Relaxed point defects in Hf2ZrSc2Si3 (Cmcm)

Each is one defect in a periodic cell, named by the atoms that it adds and removes. Nearby atoms may have rearranged, and its site needn't be the most stable one. Unless it was free, the lattice is the bulk crystal's, which may come from another functional.

One Sc vacancy (Hf12Sc11Si18Zr6), relaxed in r2SCAN:
47
Lattice="0 -7.8649 5.6406 -6.8722 -11.7973 0 6.8722 -11.7973 0" pbc="T T T"
Hf -2.183 -19.588 0.008
Hf 2.259 -11.903 0.021
Hf -2.255 -11.831 0
Si 4.148 -10.235 1.345
Zr 0.001 -21.63 1.405
Si 4.237 -18.171 1.39
Si -4.145 -18.126 1.386
Sc -1.661 -16.66 1.409
Zr 0.003 -13.816 1.41
Sc -5.184 -12.757 1.361
Sc 5.147 -12.778 1.405
Si 0.005 -10.959 1.386
Si -4.164 -10.203 1.374
Sc -1.696 -8.849 1.423
Zr 0.025 -5.931 1.426
Si -0.048 -3.118 1.38
Si 0.043 -18.767 1.474
Si -2.739 -14.171 1.478
Si 2.695 -14.218 1.493
Sc 1.719 -8.839 1.46
Hf -2.268 -19.622 2.826
Hf 2.317 -19.52 2.834
Hf 4.494 -15.854 2.831
Hf -4.604 -15.793 2.807
Hf -2.221 -11.763 2.819
Hf 2.232 -11.803 2.834
Si -4.14 -13.365 3.999
Si 0.004 -28.361 4.2
Zr -0.003 -25.508 4.187
Sc -1.696 -22.631 4.214
Sc 1.682 -22.634 4.195
Si -4.165 -21.2 4.22
Si 4.153 -21.213 4.211
Si 0.009 -20.495 4.189
Sc -5.151 -18.676 4.239
Sc 5.193 -18.709 4.244
Sc -1.698 -14.769 4.238
Sc 1.698 -14.785 4.248
Si 4.146 -13.354 4.167
Zr -0.008 -9.822 4.236
Zr 0.025 -17.651 4.264
Si -2.712 -17.268 4.304
Si -0.016 -12.644 4.308
Si 2.76 -17.312 4.483
Hf 2.259 -27.368 5.632
Hf 4.444 -23.666 5.635
Hf -4.57 -23.594 5.638

One Hf vacancy (Hf11Sc12Si18Zr6, net moment 1.4 μB), relaxed in r2SCAN:
47
Lattice="0 -7.8649 5.6406 -6.8722 -11.7973 0 6.8722 -11.7973 0" pbc="T T T"
Hf -2.278 -19.676 0.049
Hf 2.312 -11.797 0
Hf 2.268 -3.939 0.001
Zr 0.006 -21.64 1.426
Si -0.017 -18.81 1.436
Si -4.159 -18.134 1.45
Si 4.17 -18.106 1.402
Sc -1.721 -16.703 1.422
Sc 1.7 -16.696 1.389
Si -2.72 -14.216 1.383
Si 2.713 -14.202 1.399
Zr -0.002 -13.784 1.407
Sc -5.148 -12.764 1.394
Sc 5.167 -12.761 1.416
Si 0.038 -10.969 1.384
Si -4.17 -10.212 1.439
Sc -1.714 -8.846 1.372
Sc 1.707 -8.844 1.428
Zr 0.003 -5.915 1.403
Si -0.01 -3.085 1.4
Si 4.168 -10.24 1.49
Hf -2.251 -11.82 2.623
Hf 2.262 -19.631 2.824
Hf -4.599 -15.73 2.82
Hf 4.602 -15.73 2.82
Hf 2.262 -11.828 2.817
Hf -2.251 -19.639 3.018
Si -0.01 -28.375 4.241
Zr 0.003 -25.545 4.237
Sc 1.707 -22.616 4.212
Si -4.17 -21.248 4.202
Si 4.168 -21.219 4.15
Sc -5.148 -18.695 4.247
Sc 5.167 -18.699 4.225
Zr -0.002 -17.675 4.233
Si 2.713 -17.258 4.241
Sc -1.721 -14.757 4.219
Si 4.17 -13.353 4.239
Si -4.159 -13.325 4.191
Si -0.017 -12.65 4.204
Zr 0.006 -9.82 4.214
Sc -1.714 -22.614 4.269
Si 0.038 -20.49 4.256
Si -2.72 -17.244 4.258
Sc 1.7 -14.764 4.252
Hf 2.268 -27.521 5.64
Hf -2.278 -11.784 5.592

One Zr vacancy (Hf12Sc12Si18Zr5), relaxed in r2SCAN:
47
Lattice="0 -7.8649 5.6406 -6.8722 -11.7973 0 6.8722 -11.7973 0" pbc="T T T"
Hf -2.372 -11.73 0.008
Hf 2.372 -11.73 0.008
Zr 0 -5.94 1.345
Si 0 -18.714 1.397
Si -4.113 -18.131 1.368
Si 4.113 -18.131 1.368
Sc -1.715 -16.672 1.428
Sc 1.715 -16.672 1.428
Si -2.716 -14.164 1.366
Si 2.716 -14.164 1.366
Sc -5.215 -12.732 1.394
Sc 5.215 -12.732 1.394
Si 0 -10.973 1.37
Sc -1.71 -8.837 1.414
Sc 1.71 -8.837 1.414
Zr 0 -13.767 1.458
Si -4.179 -10.236 1.485
Si 4.179 -10.236 1.485
Si 0 -3.103 1.494
Hf -2.127 -19.696 2.835
Hf 2.127 -19.696 2.835
Hf -4.539 -15.687 2.817
Hf 4.539 -15.687 2.817
Hf -2.318 -11.818 2.825
Hf 2.318 -11.818 2.825
Si 0 -28.334 3.965
Si -4.148 -21.211 4.207
Si 4.148 -21.211 4.207
Sc -5.204 -18.717 4.191
Sc 5.204 -18.717 4.191
Zr 0 -17.629 4.248
Si -2.722 -17.275 4.174
Si 2.722 -17.275 4.174
Sc -1.725 -14.758 4.236
Sc 1.725 -14.758 4.236
Si 0 -12.649 4.192
Zr 0 -9.816 4.198
Zr 0 -25.539 4.255
Sc -1.67 -22.62 4.251
Sc 1.67 -22.62 4.251
Si -4.171 -13.349 4.331
Si 4.171 -13.349 4.331
Si 0 -20.432 4.498
Hf -2.137 -27.635 5.635
Hf 2.137 -27.635 5.635
Hf -2.227 -11.778 5.637
Hf 2.227 -11.778 5.637

One Si vacancy (Hf12Sc12Si17Zr6), relaxed in r2SCAN:
47
Lattice="0 -7.8649 5.6406 -6.8722 -11.7973 0 6.8722 -11.7973 0" pbc="T T T"
Hf -2.25 -19.651 0
Zr 0.005 -21.639 1.427
Si 0.021 -18.81 1.42
Si -4.189 -18.118 1.399
Sc -1.723 -16.714 1.388
Sc 1.718 -16.711 1.407
Si -2.705 -14.196 1.389
Si 2.72 -14.214 1.42
Zr 0.006 -13.783 1.39
Sc -5.163 -12.762 1.419
Sc 5.156 -12.771 1.434
Si 0 -10.942 1.398
Si -4.148 -10.234 1.41
Si 4.157 -10.247 1.431
Sc -1.721 -8.831 1.414
Sc 1.709 -8.834 1.403
Zr -0.021 -5.9 1.412
Si -0.007 -3.09 1.422
Hf -2.271 -19.634 2.822
Hf 2.286 -19.639 2.836
Hf 4.602 -15.769 2.832
Hf -4.595 -15.739 2.824
Hf -2.26 -11.8 2.816
Hf 2.26 -11.823 2.818
Sc -1.717 -14.751 4.112
Si -0.001 -28.384 4.227
Zr -0.001 -25.543 4.236
Sc -1.727 -22.619 4.231
Sc 1.706 -22.625 4.232
Si -4.169 -21.205 4.208
Si 4.177 -21.199 4.21
Si 0.001 -20.508 4.215
Sc -5.165 -18.695 4.227
Zr -0.006 -17.673 4.228
Si 2.716 -17.275 4.244
Sc 1.708 -14.765 4.227
Si -4.159 -13.334 4.24
Si 4.163 -13.344 4.219
Si -0.009 -12.654 4.237
Zr 0.002 -9.815 4.23
Si -2.705 -17.26 4.258
Sc 5.164 -18.688 4.351
Hf 2.273 -27.513 5.626
Hf -2.275 -19.662 5.639
Hf 2.281 -19.696 5.637
Hf -2.262 -11.808 5.623
Hf 2.255 -11.798 5.637
